Relaxed structures from a DFT study of these cases:
- dicarbonyl(methylcyclopentadienyl)(nitrosyl)molybdenum adsorbed on Cu2O(100) with 5.6 bridging OH per nm² (a model of copper's native oxide)
- the reaction O-H* + Mo(MeCp)(CO)2(NO) → O-Mo(CO)2(NO)* + MeCpH (Mo(MeCp)(CO)2(NO) = dicarbonyl(methylcyclopentadienyl)(nitrosyl)molybdenum) on Cu2O(100) with 5.6 bridging OH per nm² (a model of copper's native oxide)
- the reaction Mo(MeCp)(CO)2(NO) → Mo(MeCp)(CO)(NO)* + CO (Mo(MeCp)(CO)2(NO) = dicarbonyl(methylcyclopentadienyl)(nitrosyl)molybdenum) on Cu2O(100) with 5.6 bridging OH per nm² (a model of copper's native oxide)
- the reaction Mo(MeCp)(CO)2(NO) → C8H6MoNO3* + H* (by C-H scission; Mo(MeCp)(CO)2(NO) = dicarbonyl(methylcyclopentadienyl)(nitrosyl)molybdenum) on Cu2O(100) with 5.6 bridging OH per nm² (a model of copper's native oxide)
- the reaction Mo(MeCp)(CO)2(NO) → Mo(CO)2(NO)* + MeCp* (Mo(MeCp)(CO)2(NO) = dicarbonyl(methylcyclopentadienyl)(nitrosyl)molybdenum) on Cu2O(100) with 5.6 bridging OH per nm² (a model of copper's native oxide)

They can include metastable forms and reference structures, such as a clean host or a free molecule. Learned potentials proposed many of the starting structures, and made any amorphous part.

A slab (C8Cu64H23MoNO43), relaxed in r2SCAN+rVV10 with the first 56 atoms held:
140
Lattice="11.9648 0 0 0 11.9648 0 0 0 32.5" pbc="T T F"
H 2.984 0.804 6.008
H 8.967 0.816 6.012
H 5.975 3.802 6.002
H 11.955 3.81 6.005
H 2.991 6.791 6.003
H 8.97 6.787 6
H -0.001 9.783 6.015
H 5.982 9.79 6.003
O 5.976 2.989 6.521
O 11.957 2.994 6.521
O 2.989 5.976 6.522
O 8.971 5.975 6.521
O 5.98 8.975 6.521
O 11.962 8.967 6.53
O 2.984 11.954 6.526
O 8.966 11.963 6.525
Cu 1.565 0.014 7.71
Cu 4.402 0.014 7.711
Cu 7.549 0.019 7.712
Cu 10.384 0.017 7.71
Cu 1.411 3.013 7.706
Cu 4.558 3.011 7.706
Cu 7.394 3.013 7.707
Cu 10.54 3.014 7.707
Cu 1.57 6.001 7.706
Cu 4.406 5.999 7.708
Cu 7.552 5.999 7.706
Cu 10.388 6.001 7.708
Cu 1.416 8.988 7.714
Cu 4.563 8.997 7.706
Cu 7.397 8.995 7.708
Cu 10.542 8.988 7.713
O 5.975 0.001 8.656
O 2.984 2.988 8.651
O 8.967 2.99 8.653
O 5.98 5.982 8.652
O 11.962 5.983 8.652
O 2.992 8.972 8.655
O 8.968 8.971 8.656
O 11.957 11.963 8.655
Cu 2.983 1.487 9.714
Cu 5.978 1.505 9.71
Cu 8.969 1.488 9.714
Cu 11.958 1.503 9.708
Cu 2.985 4.491 9.708
Cu 5.98 4.481 9.716
Cu 8.97 4.493 9.71
Cu 11.96 4.482 9.714
Cu 2.989 7.469 9.715
Cu 5.978 7.486 9.708
Cu 8.969 7.469 9.718
Cu 11.961 7.485 9.71
Cu 2.986 10.476 9.71
Cu 5.977 10.464 9.718
Cu 8.969 10.476 9.71
Cu 11.958 10.46 9.715
O 0.02 2.99 10.785
O 5.987 2.991 10.792
O 2.97 5.978 10.791
O 8.973 5.977 10.79
O 0.015 8.969 10.79
O 5.933 8.971 10.791
O 3.015 11.962 10.791
O 8.954 11.963 10.793
Cu 7.462 5.982 11.839
Cu 7.439 8.999 11.842
Cu 10.464 8.993 11.828
Cu 10.461 11.959 11.848
Cu 7.471 0.002 11.884
Cu 1.515 2.986 11.855
Cu 4.503 2.993 11.873
Cu 7.484 2.962 11.861
Cu 10.502 2.96 11.865
Cu 1.492 5.983 11.885
Cu 4.465 5.984 11.861
Cu 10.468 5.968 11.863
Cu 1.481 8.965 11.895
Cu 4.459 8.968 11.892
Cu 1.524 11.947 11.861
Cu 4.495 11.963 11.885
O 8.996 2.922 12.912
O 3.003 2.993 12.934
O 5.972 5.99 12.914
O 11.956 5.968 12.946
O 8.956 9.037 12.878
O 0.009 11.943 12.897
O 5.983 0.007 12.967
O 2.968 8.966 12.972
Cu 0.055 4.365 13.845
Cu 8.926 4.511 13.817
Cu 8.917 7.435 13.776
Cu 3.04 1.418 13.878
Cu 8.976 1.387 13.912
Cu 0.075 1.54 13.853
Cu 6.009 1.584 13.91
Cu 5.999 4.423 13.874
Cu 3.04 4.566 13.883
Cu 3.034 7.394 13.911
Cu 6.037 7.558 13.874
Cu 11.818 7.554 13.864
Cu 6.04 10.392 13.904
Cu 11.864 10.387 13.863
Cu 3.021 10.541 13.907
Cu 8.961 10.586 13.871
O 8.777 5.983 14.903
O 0.147 2.951 15.046
O 11.762 8.975 15.045
O 3.017 0.008 15.072
O 5.956 3.018 15.073
O 3.039 5.97 15.089
O 6.062 8.964 15.076
O 8.923 11.956 15.118
H 1.032 2.95 15.436
H 10.897 8.998 15.481
H 3.831 0.006 15.591
H 6.731 3.048 15.65
H 3.871 5.961 15.58
H 9.463 5.999 15.587
H 6.894 8.956 15.569
H 9.731 11.944 15.645
H 0.615 5.777 16.072
O 9.316 8.621 16.731
H 1.12 8.398 16.886
C 0.469 5.674 17.139
H 11.6 3.622 17.328
N 9.716 7.686 17.341
O 8.097 4.285 17.524
H 2.548 7.832 17.748
C 11.935 4.528 17.812
C 8.918 5.046 17.791
C 1.466 7.974 17.829
C 0.813 6.662 18.11
Mo 10.411 6.276 18.239
H 1.282 8.69 18.63
C 11.953 4.795 19.207
C 0.497 6.119 19.385
C 9.468 6.769 19.914
H 11.652 4.117 19.991
H 0.656 6.614 20.332
O 8.966 7.065 20.903

A slab (C8Cu64H23MoNO43), relaxed in r2SCAN+rVV10 with the first 56 atoms held:
140
Lattice="11.9648 0 0 0 11.9648 0 0 0 32.5" pbc="T T F"
H 2.984 0.804 6.008
H 8.967 0.816 6.012
H 5.975 3.802 6.002
H 11.955 3.81 6.005
H 2.991 6.791 6.003
H 8.97 6.787 6
H -0.001 9.783 6.015
H 5.982 9.79 6.003
O 5.976 2.989 6.521
O 11.957 2.994 6.521
O 2.989 5.976 6.522
O 8.971 5.975 6.521
O 5.98 8.975 6.521
O 11.962 8.967 6.53
O 2.984 11.954 6.526
O 8.966 11.963 6.525
Cu 1.565 0.014 7.71
Cu 4.402 0.014 7.711
Cu 7.549 0.019 7.712
Cu 10.384 0.017 7.71
Cu 1.411 3.013 7.706
Cu 4.558 3.011 7.706
Cu 7.394 3.013 7.707
Cu 10.54 3.014 7.707
Cu 1.57 6.001 7.706
Cu 4.406 5.999 7.708
Cu 7.552 5.999 7.706
Cu 10.388 6.001 7.708
Cu 1.416 8.988 7.714
Cu 4.563 8.997 7.706
Cu 7.397 8.995 7.708
Cu 10.542 8.988 7.713
O 5.975 0.001 8.656
O 2.984 2.988 8.651
O 8.967 2.99 8.653
O 5.98 5.982 8.652
O 11.962 5.983 8.652
O 2.992 8.972 8.655
O 8.968 8.971 8.656
O 11.957 11.963 8.655
Cu 2.983 1.487 9.714
Cu 5.978 1.505 9.71
Cu 8.969 1.488 9.714
Cu 11.958 1.503 9.708
Cu 2.985 4.491 9.708
Cu 5.98 4.481 9.716
Cu 8.97 4.493 9.71
Cu 11.96 4.482 9.714
Cu 2.989 7.469 9.715
Cu 5.978 7.486 9.708
Cu 8.969 7.469 9.718
Cu 11.961 7.485 9.71
Cu 2.986 10.476 9.71
Cu 5.977 10.464 9.718
Cu 8.969 10.476 9.71
Cu 11.958 10.46 9.715
O 6.004 2.99 10.789
O 11.954 2.989 10.789
O 2.958 5.978 10.787
O 8.993 5.977 10.792
O 0.01 8.97 10.792
O 6.003 8.972 10.79
O 2.97 11.961 10.791
O 8.949 11.962 10.793
Cu 1.493 3.001 11.848
Cu 4.504 2.999 11.849
Cu 4.462 5.986 11.841
Cu 7.462 0 11.877
Cu 7.493 2.983 11.868
Cu 10.479 2.976 11.886
Cu 1.482 5.968 11.884
Cu 7.494 5.984 11.852
Cu 10.474 5.963 11.881
Cu 1.505 8.956 11.864
Cu 4.516 8.963 11.867
Cu 7.501 8.969 11.859
Cu 10.492 8.969 11.875
Cu 1.472 11.963 11.86
Cu 4.46 11.963 11.868
Cu 10.438 11.963 11.87
O 3.002 3.017 12.9
O 5.975 6.008 12.882
O 3.013 8.946 12.92
O 8.994 8.969 12.937
O 5.957 11.959 12.937
O 11.939 11.96 12.929
O 8.981 2.969 12.95
O 11.959 5.958 12.964
Cu 2.929 1.42 13.809
Cu 5.992 4.442 13.833
Cu 8.954 1.398 13.899
Cu 0.072 1.56 13.89
Cu 5.988 1.574 13.871
Cu 0.079 4.386 13.911
Cu 8.992 4.55 13.883
Cu 3.011 4.584 13.862
Cu 3.025 7.394 13.896
Cu 9.018 7.392 13.879
Cu 0.022 7.544 13.887
Cu 6.046 7.56 13.852
Cu 0.025 10.386 13.874
Cu 6.067 10.381 13.865
Cu 2.955 10.522 13.852
Cu 8.987 10.538 13.89
O 5.984 3.027 15.009
O 2.846 11.962 14.995
O 0.105 2.964 15.088
O 2.978 5.981 15.078
O 8.976 5.973 15.063
O 0.028 8.971 15.066
O 6.122 8.962 15.057
O 8.921 11.944 15.091
H 6.802 3.029 15.522
H 6.989 8.942 15.484
H 9.726 0.003 15.623
H 3.623 0.052 15.569
H 0.936 2.955 15.584
H 3.776 5.953 15.619
H 9.782 5.958 15.593
H 0.863 8.961 15.551
H 4.685 10.327 16.374
O 3.094 2.756 16.512
H 7.393 10.814 16.965
N 3.73 2.035 17.187
O 7.447 2.083 17.427
C 4.611 10.615 17.414
C 6.409 1.673 17.717
H 2.418 10.884 17.746
H 7.332 9.345 17.955
C 7.144 10.423 17.954
Mo 4.672 0.891 18.24
C 3.418 10.864 18.155
C 5.717 10.686 18.306
H 7.821 10.877 18.678
C 3.78 11.096 19.505
C 5.204 10.988 19.596
C 4.588 2.163 19.75
H 3.105 11.294 20.323
H 5.792 11.097 20.495
O 4.519 2.874 20.651

A slab (C8Cu64H23MoNO43), relaxed in r2SCAN+rVV10 with the first 56 atoms held:
140
Lattice="11.9648 0 0 0 11.9648 0 0 0 32.5" pbc="T T F"
H 2.984 0.804 6.008
H 8.967 0.816 6.012
H 5.975 3.802 6.002
H 11.955 3.81 6.005
H 2.991 6.791 6.003
H 8.97 6.787 6
H -0.001 9.783 6.015
H 5.982 9.79 6.003
O 5.976 2.989 6.521
O 11.957 2.994 6.521
O 2.989 5.976 6.522
O 8.971 5.975 6.521
O 5.98 8.975 6.521
O 11.962 8.967 6.53
O 2.984 11.954 6.526
O 8.966 11.963 6.525
Cu 1.565 0.014 7.71
Cu 4.402 0.014 7.711
Cu 7.549 0.019 7.712
Cu 10.384 0.017 7.71
Cu 1.411 3.013 7.706
Cu 4.558 3.011 7.706
Cu 7.394 3.013 7.707
Cu 10.54 3.014 7.707
Cu 1.57 6.001 7.706
Cu 4.406 5.999 7.708
Cu 7.552 5.999 7.706
Cu 10.388 6.001 7.708
Cu 1.416 8.988 7.714
Cu 4.563 8.997 7.706
Cu 7.397 8.995 7.708
Cu 10.542 8.988 7.713
O 5.975 0.001 8.656
O 2.984 2.988 8.651
O 8.967 2.99 8.653
O 5.98 5.982 8.652
O 11.962 5.983 8.652
O 2.992 8.972 8.655
O 8.968 8.971 8.656
O 11.957 11.963 8.655
Cu 2.983 1.487 9.714
Cu 5.978 1.505 9.71
Cu 8.969 1.488 9.714
Cu 11.958 1.503 9.708
Cu 2.985 4.491 9.708
Cu 5.98 4.481 9.716
Cu 8.97 4.493 9.71
Cu 11.96 4.482 9.714
Cu 2.989 7.469 9.715
Cu 5.978 7.486 9.708
Cu 8.969 7.469 9.718
Cu 11.961 7.485 9.71
Cu 2.986 10.476 9.71
Cu 5.977 10.464 9.718
Cu 8.969 10.476 9.71
Cu 11.958 10.46 9.715
O 5.977 2.99 10.794
O 11.96 2.99 10.79
O 3.005 5.977 10.788
O 8.929 5.977 10.79
O 5.988 8.97 10.789
O 11.935 8.971 10.789
O 2.997 11.962 10.792
O 9 11.962 10.792
Cu 1.497 5.971 11.837
Cu 10.433 5.971 11.84
Cu 1.47 8.975 11.85
Cu 4.505 11.963 11.848
Cu 1.515 0.005 11.88
Cu 10.49 0.009 11.872
Cu 1.49 2.985 11.864
Cu 4.488 2.99 11.874
Cu 7.466 2.975 11.874
Cu 10.471 2.981 11.871
Cu 4.48 5.972 11.885
Cu 7.456 5.972 11.888
Cu 4.492 8.966 11.853
Cu 7.467 8.972 11.878
Cu 10.448 8.969 11.871
Cu 7.513 11.96 11.867
O 0.021 0.02 12.948
O 2.986 2.987 12.935
O 8.969 2.964 12.935
O 11.948 5.97 12.875
O 2.981 8.974 12.895
O 6.007 11.961 12.915
O 5.969 5.973 12.966
O 8.959 8.971 12.951
Cu 11.949 4.415 13.85
Cu 11.922 7.535 13.83
Cu 11.925 10.367 13.824
Cu 3.085 10.536 13.847
Cu 3.072 1.414 13.877
Cu 9.03 1.407 13.905
Cu 0.03 1.614 13.869
Cu 5.985 1.56 13.877
Cu 5.97 4.395 13.903
Cu 8.984 4.539 13.878
Cu 2.936 4.569 13.867
Cu 2.956 7.423 13.867
Cu 8.975 7.387 13.881
Cu 5.969 7.553 13.899
Cu 5.986 10.393 13.872
Cu 9.016 10.543 13.898
O 2.812 6.005 15.027
O 11.88 8.949 15.016
O 3.138 11.942 15.041
O 0.009 3.024 15.07
O 5.918 2.966 15.072
O 8.956 5.961 15.058
O 5.912 8.985 15.066
O 9.015 11.956 15.09
H 0.855 3.095 15.534
H 0.735 8.939 15.526
H 3.987 11.943 15.504
H 6.704 2.963 15.633
H 9.768 5.965 15.579
H 6.695 8.991 15.63
H 9.819 11.933 15.626
H 3.531 5.969 15.67
H 0.718 11.799 15.895
H 2.423 9.852 16.731
O 2.512 3.65 16.866
C 0.488 11.829 16.953
H 11.134 1.657 17.135
N 2.304 2.68 17.503
C 11.638 0.829 17.615
H 1.229 8.839 17.578
C 1.856 9.732 17.658
O 4.74 0.016 17.869
C 1.007 10.931 17.926
C 3.705 0.463 18.114
Mo 1.878 1.157 18.378
H 2.567 9.55 18.464
C 11.655 0.536 19.002
C 0.518 11.351 19.193
H 11.125 1.071 19.775
C 2.369 1.911 20.144
H 0.722 10.866 20.136
O 2.606 2.348 21.18

A slab (C8Cu64H23MoNO43), relaxed in r2SCAN+rVV10 with the first 56 atoms held:
140
Lattice="11.9648 0 0 0 11.9648 0 0 0 32.5" pbc="T T F"
H 2.984 0.804 6.008
H 8.967 0.816 6.012
H 5.975 3.802 6.002
H 11.955 3.81 6.005
H 2.991 6.791 6.003
H 8.97 6.787 6
H -0.001 9.783 6.015
H 5.982 9.79 6.003
O 5.976 2.989 6.521
O 11.957 2.994 6.521
O 2.989 5.976 6.522
O 8.971 5.975 6.521
O 5.98 8.975 6.521
O 11.962 8.967 6.53
O 2.984 11.954 6.526
O 8.966 11.963 6.525
Cu 1.565 0.014 7.71
Cu 4.402 0.014 7.711
Cu 7.549 0.019 7.712
Cu 10.384 0.017 7.71
Cu 1.411 3.013 7.706
Cu 4.558 3.011 7.706
Cu 7.394 3.013 7.707
Cu 10.54 3.014 7.707
Cu 1.57 6.001 7.706
Cu 4.406 5.999 7.708
Cu 7.552 5.999 7.706
Cu 10.388 6.001 7.708
Cu 1.416 8.988 7.714
Cu 4.563 8.997 7.706
Cu 7.397 8.995 7.708
Cu 10.542 8.988 7.713
O 5.975 0.001 8.656
O 2.984 2.988 8.651
O 8.967 2.99 8.653
O 5.98 5.982 8.652
O 11.962 5.983 8.652
O 2.992 8.972 8.655
O 8.968 8.971 8.656
O 11.957 11.963 8.655
Cu 2.983 1.487 9.714
Cu 5.978 1.505 9.71
Cu 8.969 1.488 9.714
Cu 11.958 1.503 9.708
Cu 2.985 4.491 9.708
Cu 5.98 4.481 9.716
Cu 8.97 4.493 9.71
Cu 11.96 4.482 9.714
Cu 2.989 7.469 9.715
Cu 5.978 7.486 9.708
Cu 8.969 7.469 9.718
Cu 11.961 7.485 9.71
Cu 2.986 10.476 9.71
Cu 5.977 10.464 9.718
Cu 8.969 10.476 9.71
Cu 11.958 10.46 9.715
O 0.018 2.989 10.789
O 5.992 2.99 10.792
O 2.982 5.977 10.79
O 8.967 5.978 10.795
O 5.995 8.971 10.79
O 11.922 8.97 10.79
O 2.964 11.962 10.789
O 8.986 11.962 10.788
Cu 4.467 0.001 11.848
Cu 1.46 8.967 11.841
Cu 4.486 8.968 11.837
Cu 10.464 -0.001 11.879
Cu 1.51 2.994 11.866
Cu 4.505 2.994 11.872
Cu 7.497 2.989 11.852
Cu 10.498 2.988 11.87
Cu 1.492 5.971 11.87
Cu 4.477 5.976 11.864
Cu 7.478 5.981 11.874
Cu 10.454 5.965 11.877
Cu 7.473 8.965 11.884
Cu 10.449 8.963 11.888
Cu 1.48 11.962 11.874
Cu 7.491 11.958 11.853
O 5.979 -0.001 12.893
O 3.008 3.004 12.937
O 8.996 2.989 12.922
O 5.975 5.98 12.935
O 11.958 5.956 12.937
O 2.974 8.971 12.878
O 8.961 8.964 12.965
O 11.955 11.963 12.952
Cu 2.972 1.394 13.828
Cu 6.064 1.56 13.846
Cu 3.004 4.603 13.849
Cu 2.973 7.413 13.847
Cu 2.965 10.534 13.837
Cu 8.979 1.419 13.876
Cu 0.045 1.569 13.901
Cu 0.058 4.398 13.907
Cu 6.045 4.408 13.879
Cu 8.962 4.553 13.882
Cu 8.952 7.388 13.905
Cu 0.013 7.532 13.879
Cu 5.919 7.555 13.875
Cu 0.009 10.38 13.883
Cu 5.949 10.412 13.865
Cu 8.963 10.543 13.899
O 6.091 2.968 15.037
O 5.789 8.995 15.023
O 2.945 11.946 15.028
O 8.915 0.008 15.068
O 0.043 2.982 15.091
O 2.974 6.011 15.054
O 8.88 5.962 15.074
O 11.955 8.954 15.06
H 6.925 2.977 15.527
H 3.808 6.061 15.539
H 3.776 11.936 15.519
H 9.704 0.012 15.623
H 0.844 2.96 15.63
H 0.804 8.956 15.579
H 9.654 5.955 15.65
H 6.486 8.959 15.688
H 3.682 2.935 15.893
H 5.384 1.033 16.801
C 3.405 2.965 16.939
H 2.031 4.721 17.058
O 5.219 6.965 17.172
C 2.535 3.908 17.562
H 4.192 11.957 17.616
C 4.792 0.903 17.711
N 5.039 5.925 17.694
O 7.577 3.325 17.757
C 3.898 2.078 17.938
C 6.531 3.711 18.051
Mo 4.686 4.303 18.415
H 5.479 0.749 18.543
C 2.494 3.614 18.95
C 3.342 2.487 19.178
H 1.913 4.132 19.696
H 3.52 2.011 20.131
C 5.195 4.903 20.234
O 5.443 5.245 21.303

A slab (C8Cu64H23MoNO43), relaxed in r2SCAN+rVV10 with the first 56 atoms held:
140
Lattice="11.9648 0 0 0 11.9648 0 0 0 32.5" pbc="T T F"
H 2.984 0.804 6.008
H 8.967 0.816 6.012
H 5.975 3.802 6.002
H 11.955 3.81 6.005
H 2.991 6.791 6.003
H 8.97 6.787 6
H -0.001 9.783 6.015
H 5.982 9.79 6.003
O 5.976 2.989 6.521
O 11.957 2.994 6.521
O 2.989 5.976 6.522
O 8.971 5.975 6.521
O 5.98 8.975 6.521
O 11.962 8.967 6.53
O 2.984 11.954 6.526
O 8.966 11.963 6.525
Cu 1.565 0.014 7.71
Cu 4.402 0.014 7.711
Cu 7.549 0.019 7.712
Cu 10.384 0.017 7.71
Cu 1.411 3.013 7.706
Cu 4.558 3.011 7.706
Cu 7.394 3.013 7.707
Cu 10.54 3.014 7.707
Cu 1.57 6.001 7.706
Cu 4.406 5.999 7.708
Cu 7.552 5.999 7.706
Cu 10.388 6.001 7.708
Cu 1.416 8.988 7.714
Cu 4.563 8.997 7.706
Cu 7.397 8.995 7.708
Cu 10.542 8.988 7.713
O 5.975 0.001 8.656
O 2.984 2.988 8.651
O 8.967 2.99 8.653
O 5.98 5.982 8.652
O 11.962 5.983 8.652
O 2.992 8.972 8.655
O 8.968 8.971 8.656
O 11.957 11.963 8.655
Cu 2.983 1.487 9.714
Cu 5.978 1.505 9.71
Cu 8.969 1.488 9.714
Cu 11.958 1.503 9.708
Cu 2.985 4.491 9.708
Cu 5.98 4.481 9.716
Cu 8.97 4.493 9.71
Cu 11.96 4.482 9.714
Cu 2.989 7.469 9.715
Cu 5.978 7.486 9.708
Cu 8.969 7.469 9.718
Cu 11.961 7.485 9.71
Cu 2.986 10.476 9.71
Cu 5.977 10.464 9.718
Cu 8.969 10.476 9.71
Cu 11.958 10.46 9.715
O 0.007 2.988 10.792
O 5.963 2.99 10.793
O 3.013 5.977 10.787
O 8.947 5.979 10.791
O 5.987 8.971 10.793
O 11.95 8.97 10.789
O 3.011 11.961 10.79
O 8.956 11.962 10.788
Cu 10.458 0.032 11.846
Cu 1.514 5.928 11.843
Cu 10.453 5.934 11.843
Cu 1.495 8.973 11.84
Cu 1.52 0.025 11.859
Cu 7.48 0.001 11.881
Cu 1.499 2.971 11.872
Cu 4.487 2.975 11.888
Cu 7.457 3.003 11.862
Cu 10.472 2.996 11.858
Cu 4.489 5.977 11.881
Cu 7.472 5.977 11.886
Cu 4.496 8.971 11.87
Cu 7.474 8.966 11.876
Cu 10.45 8.963 11.856
Cu 4.494 11.963 11.876
O 0.005 0.069 12.894
O 8.964 3.018 12.912
O 0.003 5.862 12.881
O 2.985 8.982 12.92
O 8.968 8.971 12.946
O 5.986 0.011 12.95
O 2.991 2.949 12.955
O 5.978 5.971 12.957
Cu 2.934 7.395 13.85
Cu 0.002 7.474 13.751
Cu 0.006 10.416 13.753
Cu 2.999 1.379 13.909
Cu 9.004 1.45 13.86
Cu 0.023 1.592 13.913
Cu 6.013 1.579 13.902
Cu 0.009 4.338 13.903
Cu 5.995 4.402 13.905
Cu 2.961 4.531 13.887
Cu 9.037 4.568 13.894
Cu 9.037 7.397 13.895
Cu 6.044 7.549 13.888
Cu 6.03 10.404 13.894
Cu 3.007 10.541 13.893
Cu 9.02 10.563 13.865
O 11.938 8.945 14.862
O 9.033 0.031 15.041
O 2.859 5.973 15.036
O 6.147 8.978 15.047
O 5.983 2.988 15.096
O 11.943 2.965 15.145
O 9.056 5.979 15.079
O 3.013 11.934 15.12
H 0.755 8.93 15.435
H 9.871 0.054 15.521
H 6.802 2.998 15.607
H 3.631 6.01 15.614
H 9.873 5.981 15.595
H 3.874 11.945 15.559
H 0.793 2.985 15.661
H 5.394 8.953 15.652
H 0.361 11.151 16.304
H 10.108 9.409 16.413
O 3.845 8.305 16.814
O 11.645 6.517 17.016
N 2.824 8.528 17.364
C 9.958 9.75 17.439
H 9.222 10.559 17.417
C 0.325 10.918 17.361
C 0.305 7.371 17.466
H 9.532 8.931 18.019
C 11.238 10.234 18.037
H 2.239 11.798 18.09
Mo 1.286 8.918 18.235
C 1.324 11.27 18.314
C 11.607 10.153 19.409
C 0.909 10.797 19.582
C 1.812 7.798 19.782
H 11.011 9.703 20.189
H 1.436 10.92 20.515
O 2.124 7.192 20.707

A slab (C8Cu64H23MoNO43), relaxed in r2SCAN+rVV10 with the first 56 atoms held:
140
Lattice="11.9648 0 0 0 11.9648 0 0 0 32.5" pbc="T T F"
H 2.984 0.804 6.008
H 8.967 0.816 6.012
H 5.975 3.802 6.002
H 11.955 3.81 6.005
H 2.991 6.791 6.003
H 8.97 6.787 6
H -0.001 9.783 6.015
H 5.982 9.79 6.003
O 5.976 2.989 6.521
O 11.957 2.994 6.521
O 2.989 5.976 6.522
O 8.971 5.975 6.521
O 5.98 8.975 6.521
O 11.962 8.967 6.53
O 2.984 11.954 6.526
O 8.966 11.963 6.525
Cu 1.565 0.014 7.71
Cu 4.402 0.014 7.711
Cu 7.549 0.019 7.712
Cu 10.384 0.017 7.71
Cu 1.411 3.013 7.706
Cu 4.558 3.011 7.706
Cu 7.394 3.013 7.707
Cu 10.54 3.014 7.707
Cu 1.57 6.001 7.706
Cu 4.406 5.999 7.708
Cu 7.552 5.999 7.706
Cu 10.388 6.001 7.708
Cu 1.416 8.988 7.714
Cu 4.563 8.997 7.706
Cu 7.397 8.995 7.708
Cu 10.542 8.988 7.713
O 5.975 0.001 8.656
O 2.984 2.988 8.651
O 8.967 2.99 8.653
O 5.98 5.982 8.652
O 11.962 5.983 8.652
O 2.992 8.972 8.655
O 8.968 8.971 8.656
O 11.957 11.963 8.655
Cu 2.983 1.487 9.714
Cu 5.978 1.505 9.71
Cu 8.969 1.488 9.714
Cu 11.958 1.503 9.708
Cu 2.985 4.491 9.708
Cu 5.98 4.481 9.716
Cu 8.97 4.493 9.71
Cu 11.96 4.482 9.714
Cu 2.989 7.469 9.715
Cu 5.978 7.486 9.708
Cu 8.969 7.469 9.718
Cu 11.961 7.485 9.71
Cu 2.986 10.476 9.71
Cu 5.977 10.464 9.718
Cu 8.969 10.476 9.71
Cu 11.958 10.46 9.715
O 6.002 2.991 10.791
O 11.945 2.99 10.787
O 2.964 5.977 10.786
O 8.984 5.977 10.797
O 6.015 8.97 10.789
O 11.948 8.969 10.791
O 3.002 11.963 10.793
O 8.949 11.963 10.79
Cu 1.48 2.956 11.85
Cu 4.476 5.984 11.832
Cu 1.489 9.008 11.846
Cu 4.506 2.957 11.855
Cu 7.484 2.994 11.878
Cu 10.47 2.997 11.884
Cu 1.47 5.984 11.86
Cu 7.488 5.977 11.865
Cu 10.467 5.982 11.888
Cu 4.52 9.011 11.854
Cu 7.497 8.958 11.877
Cu 10.477 8.954 11.891
Cu 1.501 11.953 11.855
Cu 4.492 11.961 11.875
Cu 7.475 11.962 11.887
Cu 10.445 11.951 11.853
O 2.994 2.913 12.896
O 5.971 5.981 12.903
O 3.005 9.073 12.886
O 11.953 11.938 12.9
O 5.982 0 12.958
O 8.976 2.999 12.954
O 11.961 5.986 12.959
O 8.984 8.945 12.961
Cu 5.976 4.402 13.844
Cu 2.999 4.519 13.776
Cu 2.994 7.463 13.758
Cu 6.009 7.558 13.85
Cu 3.019 1.388 13.913
Cu 9.002 1.418 13.885
Cu 0.039 1.532 13.861
Cu 5.977 1.58 13.894
Cu 0.047 4.383 13.864
Cu 8.967 4.565 13.912
Cu 8.971 7.377 13.917
Cu 0.081 7.569 13.896
Cu 0.05 10.389 13.883
Cu 6.017 10.385 13.894
Cu 9.003 10.53 13.888
Cu 3.01 10.6 13.902
O 2.959 5.997 14.877
O 0.052 2.947 15.041
O 2.982 0.01 15.141
O 5.94 3.01 15.072
O 8.913 5.969 15.111
O 0.091 8.989 15.082
O 6.026 8.955 15.068
O 8.987 11.958 15.061
H 3.735 6.019 15.449
H 0.88 2.946 15.537
H 6.871 8.948 15.536
H 6.761 3.016 15.582
H 9.715 5.964 15.65
H 0.924 9.022 15.572
H 9.803 11.957 15.578
H 3.798 11.952 15.657
H 5.594 5.676 16.247
O 11.719 5.761 16.39
H 3.785 3.763 16.588
O 2.722 8.728 16.946
N 0.68 5.813 17.114
C 5.549 6.01 17.289
H 5.425 7.094 17.297
C 2.505 7.7 17.427
C 3.714 4.19 17.58
H 6.527 5.785 17.722
C 4.474 5.293 18.045
Mo 2.139 5.924 18.187
H 2.22 2.877 18.606
C 2.9 3.714 18.649
C 4.119 5.506 19.413
C 1.087 6.788 19.61
C 3.158 4.52 19.784
H 4.548 6.253 20.065
O 0.486 7.262 20.469
H 2.713 4.405 20.76
